Relaxed surfaces of Ba3MgSn3 (C2/m)

Miller indices refer to the conventional cell with roughly a = 12.7 Å, b = 5.3 Å, c = 16.7 Å, beta = 111.3°. A slab's termination, or an adsorbate's site, needn't be the most stable one. Unless it was free, the lattice is the bulk crystal's, which may come from another functional.

A (20-1) slab (12 Ba, 4 Mg and 12 Sn atoms), relaxed in r2SCAN+rVV10:
28
Lattice="5.2506 0 0 2.6253 15.447 0 0 0 26.0579" pbc="T T F"
Ba 2.625 9.465 7.854
Ba 5.251 3.592 8.23
Ba 2.625 14.185 8.176
Sn 5.251 7.104 8.31
Sn 2.625 1.155 8.939
Sn 5.251 11.801 9.032
Mg 2.625 6.192 9.387
Mg 5.251 9.162 10.422
Sn 2.625 3.501 10.75
Sn 5.251 14.245 10.74
Ba 5.251 1.155 11.595
Ba 2.625 11.915 11.576
Sn 2.625 8.32 11.696
Ba 5.251 5.819 11.856
Ba 5.251 9.563 14.202
Sn 2.625 7.062 14.362
Ba 2.625 3.467 14.482
Ba 5.251 14.227 14.463
Sn 5.251 1.136 15.318
Sn 2.625 11.88 15.308
Mg 5.251 6.219 15.636
Mg 2.625 9.189 16.671
Sn 5.251 3.581 17.026
Sn 2.625 14.227 17.119
Sn 5.251 8.278 17.748
Ba 5.251 11.79 17.828
Ba 2.625 1.197 17.882
Ba 2.625 5.917 18.204

A (11-4) slab (24 Ba, 8 Mg and 24 Sn atoms), relaxed in r2SCAN+rVV10:
56
Lattice="6.7607 0 0 -0.2264 22.9676 0 0 0 28.0648" pbc="T T F"
Ba 1.631 2.777 8.503
Mg 6.67 6.106 8.504
Ba 3.306 19.061 8.649
Sn 1.586 22.241 8.591
Sn 3.533 15.484 8.922
Ba 5.358 12.308 9.011
Ba 3.23 7.359 9.131
Ba 5.182 0.307 9.291
Sn 2.061 10.65 9.264
Sn 4.95 4 9.501
Sn 6.551 8.861 9.528
Ba 0.181 16.474 9.452
Sn -0.047 20.121 9.646
Mg 2.209 13.326 10.438
Mg 4.221 9.79 11.355
Sn 6.609 2.82 11.68
Sn 1.499 18.952 11.883
Ba 6.368 6.398 12.076
Ba 1.331 22.606 12.075
Sn 0.041 14.124 12.298
Ba 3.617 16.002 12.347
Ba 0.867 10.617 12.612
Sn 4.374 12.436 12.595
Ba 3.173 3.961 12.656
Ba 4.927 20.114 12.731
Sn 4.896 0.756 12.919
Sn 2.991 7.581 12.891
Mg 0.307 16.78 13.61
Mg 2.149 13.35 14.455
Sn 4.548 6.406 15.146
Sn 6.226 22.548 15.174
Ba 4.291 10.016 15.334
Ba 6.27 3.201 15.409
Sn 4.843 17.693 15.47
Ba 1.589 19.512 15.453
Ba 5.6 14.127 15.718
Sn 2.415 16.005 15.766
Ba 3.076 0.763 15.988
Ba 1.125 7.523 15.99
Sn 0.958 11.177 16.182
Sn 2.834 4.342 16.385
Mg 4.996 20.339 16.709
Mg 0.248 16.803 17.627
Sn 2.504 10.008 18.419
Sn 2.666 21.269 18.537
Sn 4.493 3.162 18.564
Ba 2.275 13.656 18.613
Ba 4.261 6.855 18.774
Sn 0.395 19.479 18.801
Ba 5.987 22.771 18.934
Sn 5.684 14.645 19.143
Ba 3.859 17.821 19.054
Ba 5.911 11.068 19.416
Sn 0.87 7.888 19.474
Mg 2.774 1.056 19.561
Ba 1.052 4.384 19.562

A (001) slab (6 Ba, 2 Mg and 6 Sn atoms), relaxed in r2SCAN+rVV10 with the first 4 atoms held:
14
Lattice="5.2506 0 0 2.6253 6.2301 0 0 0 28.9945" pbc="T T F"
Sn 5.251 0.972 13.877
Ba 5.251 4.69 14.012
Ba 2.625 1.827 16.275
Sn 2.625 5.475 16.311
Ba 2.625 4.187 7.909
Mg 2.625 0.53 8.598
Sn 5.251 1.812 9.001
Sn 5.251 4.484 10.42
Mg 2.625 5.924 11.166
Ba 2.625 2.206 11.757
Sn 5.251 1.006 18.679
Ba 5.251 4.606 18.708
Sn 2.625 5.504 20.97
Ba 2.625 1.763 21.215

A (113) slab (24 Ba, 8 Mg and 24 Sn atoms), relaxed in r2SCAN+rVV10:
56
Lattice="6.7607 0 0 0.5247 22.8747 0 0 0 27.2468" pbc="T T F"
Sn 1.532 4.201 8.061
Ba 2.781 7.484 8.143
Sn 3.077 11.19 8.137
Ba 4.798 14.379 8.11
Sn 5.086 17.996 8.278
Ba 6.762 21.016 8.339
Ba 6.425 10.29 8.861
Mg 6.146 2.637 9.02
Ba 1.708 17.039 9.013
Mg 6.307 6.013 9.162
Sn 1.45 13.362 9.159
Ba 2.725 0.987 9.298
Sn 3.479 20.22 9.463
Sn 3.972 4.354 9.687
Sn 6.378 0.627 11.158
Sn 0.895 7.687 11.229
Sn 3.09 14.454 11.371
Ba 2.765 10.834 11.604
Ba 4.842 17.608 11.687
Ba 1.023 4.066 11.832
Mg 4.658 21.634 11.84
Mg 4.394 2.682 12.164
Ba 4.305 6.757 12.312
Ba 6.444 13.464 12.32
Ba 1.372 20.252 12.439
Sn 6.11 9.858 12.501
Sn 1.538 16.621 12.69
Sn 2.134 0.759 12.852
Sn 4.925 20.009 14.395
Sn 5.521 4.146 14.557
Sn 0.949 10.91 14.746
Ba 5.687 0.515 14.808
Ba 0.615 7.303 14.927
Ba 2.754 14.01 14.935
Mg 2.665 18.085 15.083
Ba 6.036 16.701 15.414
Mg 2.926 22.008 15.407
Ba 2.217 3.159 15.56
Ba 4.294 9.933 15.643
Sn 3.969 6.313 15.876
Sn 6.164 13.08 16.018
Sn 0.682 20.14 16.089
Sn 3.087 16.413 17.56
Sn 3.58 0.548 17.784
Ba 4.334 19.78 17.949
Sn 5.609 7.405 18.088
Mg 0.753 14.755 18.085
Ba 5.351 3.728 18.234
Mg 0.914 18.13 18.227
Ba 0.634 10.478 18.386
Ba 0.821 22.626 18.907
Sn 1.973 2.771 18.968
Ba 2.261 6.388 19.137
Sn 3.982 9.577 19.11
Ba 4.278 13.283 19.103
Sn 5.527 16.566 19.186

A (111) slab (18 Ba, 6 Mg and 18 Sn atoms), relaxed in r2SCAN+rVV10:
42
Lattice="6.7607 0 0 3.2076 17.0397 0 0 0 29.7699" pbc="T T F"
Ba 1.541 2.694 8.2
Ba 4.926 5.71 8.295
Sn 9.798 16.967 9.297
Sn 4.969 2.419 9.508
Sn 1.599 6.021 9.722
Mg 6.675 8.421 10.125
Ba 6.401 16.382 10.317
Ba 2.713 13.617 10.457
Mg 6.191 4.558 11.25
Sn 4.111 6.82 11.32
Sn 7.71 10.683 11.563
Sn 6.072 13.095 11.818
Ba 2.865 3.548 12.261
Ba 6.336 0.806 12.616
Ba 4.313 10.096 12.69
Ba 7.715 7.32 13.225
Sn 7.747 14.844 13.495
Sn 3.01 0.296 13.913
Sn 6.398 4.103 14.167
Mg 4.369 6.335 14.27
Ba 4.345 14.32 14.759
Ba 7.436 11.587 15.011
Mg 4.204 2.532 15.5
Sn 2.176 4.765 15.603
Sn 5.564 8.571 15.857
Sn 4.034 11.063 16.275
Ba 0.858 1.548 16.545
Ba 7.468 15.811 17.08
Ba 2.237 8.061 17.154
Ba 5.708 5.319 17.508
Sn 5.709 12.812 17.951
Sn 4.071 15.224 18.207
Sn 4.462 2.048 18.45
Mg 2.382 4.309 18.52
Ba 9.068 12.29 19.313
Ba 5.379 9.526 19.453
Mg 1.898 0.446 19.645
Sn 6.975 2.846 20.048
Sn 3.604 6.449 20.262
Sn 1.982 8.94 20.473
Ba 3.647 3.157 21.475
Ba 7.032 6.174 21.57

A (110) slab (18 Ba, 6 Mg and 18 Sn atoms), relaxed in r2SCAN+rVV10:
42
Lattice="6.7607 0 0 1.1686 15.6249 0 0 0 29.8812" pbc="T T F"
Ba 4.94 6.123 8.163
Ba 2.537 14.138 8.261
Ba 1.603 3.304 8.979
Mg 6.673 9.182 9.267
Sn 1.668 6.819 9.527
Sn 5.978 14.146 9.508
Sn 0.904 11.737 10.032
Sn 5.016 3.282 10.27
Sn 6.542 0.709 10.561
Sn 4.197 7.981 10.845
Ba 4.311 11.51 11.281
Mg 6.268 5.798 11.37
Ba 3.178 0.546 12.028
Ba 0.978 9.021 12.553
Ba 2.918 5.163 12.674
Ba 7.418 13.643 12.993
Ba 6.294 2.571 13.649
Mg 4.397 8.363 13.818
Sn 6.413 6.168 14.328
Sn 4.028 13.425 14.403
Sn 5.604 10.946 14.746
Sn 2.969 2.49 15.135
Sn 4.545 0.011 15.479
Sn 2.161 7.268 15.553
Mg 4.176 5.073 16.063
Ba 2.28 10.865 16.232
Ba 2.324 15.417 16.888
Ba 5.655 8.273 17.207
Ba 0.834 4.415 17.329
Ba 5.395 12.89 17.854
Mg 2.306 7.637 18.511
Ba 4.262 1.926 18.601
Sn 4.377 5.454 19.036
Sn 2.031 12.727 19.32
Sn 3.557 10.154 19.611
Sn 0.908 1.698 19.85
Sn 6.905 6.616 20.354
Sn 3.764 14.915 20.373
Mg 1.9 4.254 20.614
Ba 6.97 10.132 20.902
Ba 7.205 14.922 21.62
Ba 3.633 7.313 21.718

A (312) slab (24 Ba, 8 Mg and 24 Sn atoms), relaxed in r2SCAN+rVV10:
56
Lattice="10.0421 0 0 4.4712 19.123 0 0 0 24.6831" pbc="T T F"
Ba 3.058 7.657 7.852
Ba 10.501 18.921 7.894
Ba 7.169 13.224 8.067
Sn 8.378 2.685 8.262
Sn 6.436 7.269 8.345
Sn 2.803 1.069 8.487
Mg 1.119 3.456 8.497
Sn 5.475 10.009 8.51
Ba 5.06 3.884 8.567
Sn 10.575 12.853 8.642
Ba 9.04 9.66 8.746
Mg 9.99 0.443 8.756
Ba 13.102 15.263 8.808
Sn 9.664 15.618 8.82
Ba 8.765 5.498 10.413
Sn 2.375 5.313 10.525
Ba 6.811 17.132 10.473
Ba 2.931 11.282 10.686
Sn 4.555 0.81 10.923
Mg 7.501 1.718 10.91
Sn 11.4 8.051 11.005
Sn 6.566 11.064 11.004
Mg 10.433 17.291 11.145
Sn 13.331 18.159 11.089
Sn 5.511 13.834 11.201
Ba 4.977 7.803 11.498
Ba 1.093 2.002 11.709
Ba 9.076 13.442 11.748
Ba 4.779 3.679 12.935
Ba 12.762 15.119 12.974
Ba 8.879 9.318 13.186
Sn 8.344 3.287 13.483
Mg 7.893 18.953 13.538
Sn 4.995 18.085 13.594
Sn 7.289 6.056 13.679
Sn 2.455 9.07 13.678
Mg 6.354 15.403 13.773
Sn 9.301 16.311 13.76
Ba 10.925 5.838 13.997
Sn 11.48 11.808 14.158
Ba 11.515 19.112 14.21
Ba 5.09 11.623 14.27
Sn 4.192 1.503 15.863
Ba 0.754 1.858 15.876
Ba 4.815 7.461 15.937
Mg 13.908 16.678 15.928
Sn 3.28 4.268 16.041
Ba 8.795 13.237 16.116
Sn 8.38 7.112 16.173
Mg 12.736 13.665 16.186
Sn 11.052 16.052 16.196
Sn 7.42 9.852 16.338
Sn 5.478 14.435 16.421
Ba 6.687 3.897 16.616
Ba 10.797 9.464 16.831
Ba 7.826 17.323 16.789

A (11-5) slab (24 Ba, 8 Mg and 24 Sn atoms), relaxed in r2SCAN+rVV10 with the first 22 atoms held:
56
Lattice="6.7607 0 0 -2.2653 26.7472 0 0 0 27.4494" pbc="T T F"
Sn 4.377 12.578 11.719
Ba -0.471 6.496 11.847
Ba 0.883 10.666 11.873
Sn -0.174 2.944 12.151
Mg 0.303 17.029 12.32
Sn 2.956 7.753 12.57
Ba 3.187 4.121 12.94
Ba -0.731 26.576 12.868
Sn -0.5 22.945 13.238
Mg 2.153 13.668 13.488
Sn 4.896 1.006 13.657
Ba 1.573 20.032 13.935
Ba 2.927 24.202 13.961
Sn 4.84 18.119 14.089
Sn 2.338 16.528 14.513
Ba 4.251 10.446 14.641
Ba -1.156 14.616 14.667
Sn 4.548 6.894 14.945
Mg -1.736 20.98 15.114
Sn 0.917 11.703 15.365
Ba 6.256 3.779 15.663
Ba 1.149 8.072 15.734
Mg -0.142 5.738 8.347
Ba 5.494 11.853 8.284
Sn 2.113 10.401 8.53
Ba 3.186 7.081 8.867
Ba 1.619 2.464 8.963
Sn -0.212 8.598 9.02
Sn -0.461 25.757 9.489
Sn 4.953 3.782 9.765
Mg 2.154 12.973 9.754
Ba 1.294 22.662 9.995
Ba 5.178 0.119 10.072
Sn 1.533 19.108 10.586
Mg 4.183 9.752 10.776
Sn 4.677 23.804 10.863
Ba 4.947 20.217 11.035
Ba 3.557 16.191 11.072
Sn 0.052 14.246 11.269
Sn 6.573 0.132 16.018
Mg 0.232 17.503 16.321
Sn 2.873 5.031 16.458
Sn 2.723 22.078 16.826
Ba -0.664 23.635 16.926
Ba 3.169 1.47 17.057
Sn 0.438 20.299 17.244
Mg 2.68 24.923 17.457
Ba 2.252 14.458 17.574
Ba 3.849 18.66 17.637
Sn 2.497 10.858 17.735
Sn -1.111 15.511 18.015
Ba 4.302 7.843 18.545
Ba -0.872 11.99 18.619
Sn 4.467 4.313 18.763
Sn 0.911 8.897 19.111
Ba 1.107 5.349 19.578

A (31-1) slab (24 Ba, 8 Mg and 24 Sn atoms), relaxed in r2SCAN+rVV10:
56
Lattice="10.0421 0 0 2.1594 15.519 0 0 0 27.571" pbc="T T F"
Sn 9.573 14.216 8.164
Mg 9.458 8.994 8.275
Ba 3.207 9.347 8.336
Sn 6.682 8.357 8.468
Ba 2.961 14.148 8.479
Ba 0.818 3.448 8.734
Sn 7.478 3.492 8.824
Ba 7.144 11.795 8.847
Ba 5.008 1.017 9.246
Sn 10.692 11.662 9.263
Sn 1.115 6.856 9.422
Ba 4.649 5.62 9.502
Sn 8.557 0.9 9.791
Mg 8.236 6.19 9.777
Mg 5.686 8.852 11.165
Sn 5.408 13.94 11.209
Ba 9.244 9.221 11.648
Sn 3.268 3.164 11.714
Sn 2.761 7.993 11.664
Ba 9.124 13.849 11.813
Ba 6.908 3.057 12.249
Ba 2.913 11.526 12.206
Sn 6.504 11.456 12.438
Ba 0.737 0.699 12.591
Sn 7.044 6.625 12.645
Ba 10.525 5.313 12.717
Sn 4.363 0.626 12.84
Mg 4.15 5.806 13.134
Mg 1.621 8.452 14.437
Sn 11.451 13.632 14.731
Sn 8.77 7.633 14.926
Ba 5.289 8.945 14.854
Ba 5.035 13.559 14.98
Sn 9.31 2.802 15.133
Ba 8.906 11.201 15.322
Ba 2.859 2.732 15.365
Ba 6.69 0.409 15.758
Ba 6.57 5.037 15.923
Sn 3.011 6.265 15.907
Sn 2.504 11.094 15.857
Sn 0.364 0.318 16.361
Mg 10.128 5.406 16.406
Mg 7.578 8.068 17.794
Sn 7.257 13.358 17.78
Sn 4.657 7.402 18.149
Ba 11.165 8.638 18.069
Sn 5.122 2.596 18.308
Ba 10.806 13.241 18.325
Ba 8.67 2.463 18.724
Sn 8.336 10.766 18.747
Ba 4.954 10.81 18.837
Ba 2.811 0.11 19.092
Sn 9.132 5.901 19.103
Ba 2.565 4.911 19.235
Mg 6.356 5.264 19.296
Sn 6.241 0.042 19.407

A (31-4) slab (24 Ba, 8 Mg and 24 Sn atoms), relaxed in r2SCAN+rVV10:
56
Lattice="10.0421 0 0 -0.1524 17.521 0 0 0 26.361" pbc="T T F"
Ba 2.95 12.288 7.894
Sn 6.352 12.413 8.426
Ba 9.016 0.434 8.507
Sn 1.123 6.913 8.491
Ba 9.121 10.012 8.688
Sn 1.313 15.413 8.799
Mg 5.469 9.761 8.868
Sn 2.428 0.552 9.11
Ba 4.592 6.051 9.077
Ba 4.896 15.594 9.129
Mg 8.51 6.341 9.406
Sn 7.474 3.597 9.452
Sn 2.682 9.155 9.498
Ba 1.051 3.674 9.674
Ba 8.807 13.808 10.628
Sn 7.025 8.371 11.049
Sn 2.406 13.912 11.104
Ba 4.85 1.989 11.361
Mg 1.59 11.052 11.453
Sn 7.25 16.907 11.612
Ba 5.165 11.7 11.721
Sn 8.567 2.083 11.769
Mg 4.142 8.127 11.98
Ba 0.601 7.552 12.065
Ba 0.885 17.04 12.171
Sn 8.721 10.574 12.341
Sn 3.37 5.211 12.375
Ba 6.981 5.148 12.716
Ba 4.715 15.448 13.645
Sn 2.975 10.023 14.02
Sn 8.326 15.385 13.986
Ba 0.769 3.557 14.19
Ba 1.053 13.045 14.296
Mg 7.554 12.469 14.381
Sn 3.281 0.992 14.592
Ba 6.531 8.896 14.64
Sn 4.446 3.689 14.749
Mg 0.064 9.545 14.908
Ba 6.998 1.087 15
Sn 9.29 6.685 15.257
Sn 4.671 12.225 15.312
Ba 2.889 6.789 15.733
Ba 0.603 16.923 16.687
Sn 9.014 11.441 16.863
Sn 4.222 16.999 16.909
Mg 3.186 14.255 16.955
Ba 6.799 5.002 17.232
Sn 9.42 2.523 17.251
Ba 7.104 14.545 17.284
Mg 6.227 10.836 17.493
Sn 0.34 5.184 17.562
Ba 2.575 10.584 17.673
Ba 2.832 2.641 17.854
Sn 5.344 8.183 17.935
Sn 0.531 13.683 17.869
Ba 8.746 8.308 18.467

A (310) slab (24 Ba, 8 Mg and 24 Sn atoms), relaxed in r2SCAN+rVV10:
56
Lattice="10.0421 0 0 -3.7647 16.1627 0 0 0 27.3408" pbc="T T F"
Ba 6.582 2.004 8.077
Sn 3.142 2.151 8.114
Ba -3.008 15.759 8.097
Mg 5.299 7.671 8.619
Sn 2.513 7.042 8.711
Ba -0.958 7.966 8.726
Sn 0.437 15.699 8.651
Ba 0.435 4.133 9.172
Sn 6.976 5.302 9.317
Mg 4.042 4.639 9.505
Sn 5.534 12.818 9.477
Ba 3.024 10.314 9.784
Ba -0.975 12.717 9.897
Sn 6.594 10.084 10.08
Sn 9.201 1.224 10.893
Ba 2.917 14.778 11.072
Mg 1.539 6.96 11.447
Ba 2.757 1.043 11.495
Sn 6.567 14.678 11.563
Sn -1.395 5.992 11.747
Ba 5.111 7.207 11.967
Ba 6.385 3.141 12.254
Sn 2.904 4.476 12.455
Sn 1.325 11.903 12.635
Mg 0.014 3.569 12.78
Ba -1.201 9.364 12.957
Ba 5.008 11.743 12.988
Sn 2.374 9.23 13.245
Sn 5.204 0.219 14.096
Ba 8.779 0.084 14.383
Ba -1.195 13.868 14.353
Mg 7.564 5.879 14.561
Sn 2.488 13.708 14.706
Sn 4.674 4.973 14.886
Ba 1.193 6.307 15.087
Ba 2.467 2.241 15.374
Sn 8.973 3.456 15.594
Ba 4.821 8.406 15.846
Sn 7.289 10.933 15.778
Mg 6.039 2.488 15.894
Ba 0.897 10.833 16.268
Sn -1.623 8.224 16.448
Sn -2.781 15.527 17.261
Ba 4.788 12.895 17.444
Ba 0.79 15.298 17.557
Mg 3.536 4.809 17.836
Sn -1.721 12.793 17.864
Sn 0.602 4.146 18.024
Ba 7.143 5.315 18.169
Ba 8.536 1.482 18.615
Sn 5.065 2.407 18.63
Mg 2.279 1.778 18.722
Sn 3.376 9.913 18.69
Sn 4.436 7.298 19.227
Ba 6.821 9.852 19.244
Ba 0.996 7.445 19.264

A (11-2) slab (18 Ba, 6 Mg and 18 Sn atoms), relaxed in r2SCAN+rVV10:
42
Lattice="6.7607 0 0 -2.9092 17.0932 0 0 0 29.6299" pbc="T T F"
Sn 0.684 11.223 8.266
Mg -0.085 8.566 8.852
Ba 4.137 11.49 8.894
Ba 0.55 14.425 9.3
Ba 4.943 5.341 9.484
Sn 1.642 6.651 10.269
Sn 1.683 0.167 10.434
Sn 3.953 14.853 10.637
Sn 4.118 8.365 10.685
Ba 5.109 0.764 11.509
Ba 1.008 10.202 11.615
Ba 1.588 3.397 11.688
Sn -1.228 12.976 12.23
Mg -0.522 6.883 12.328
Sn 5.002 4.163 12.906
Mg 4.404 10.308 12.937
Ba 2.23 13.69 13.515
Ba 2.905 7.049 13.816
Ba -1.356 16.251 13.815
Sn -0.188 2.244 14.581
Sn -0.357 8.778 14.614
Sn 2.169 10.387 15.016
Sn 2.001 16.922 15.049
Ba 3.168 2.915 15.815
Ba -1.093 12.117 15.814
Ba -0.417 5.476 16.115
Mg 4.169 8.857 16.693
Sn 3.571 15.002 16.724
Mg 2.334 12.282 17.302
Sn 3.04 6.189 17.4
Ba 0.225 15.768 17.942
Ba 0.805 8.964 18.015
Ba 6.374 1.309 18.121
Sn 4.456 10.801 18.945
Sn 4.62 4.313 18.993
Sn 3.038 1.906 19.196
Sn 0.171 12.514 19.361
Ba 3.63 13.824 20.146
Ba 1.262 4.74 20.33
Ba 4.437 7.676 20.736
Mg 1.897 10.6 20.778
Sn 1.129 7.943 21.364
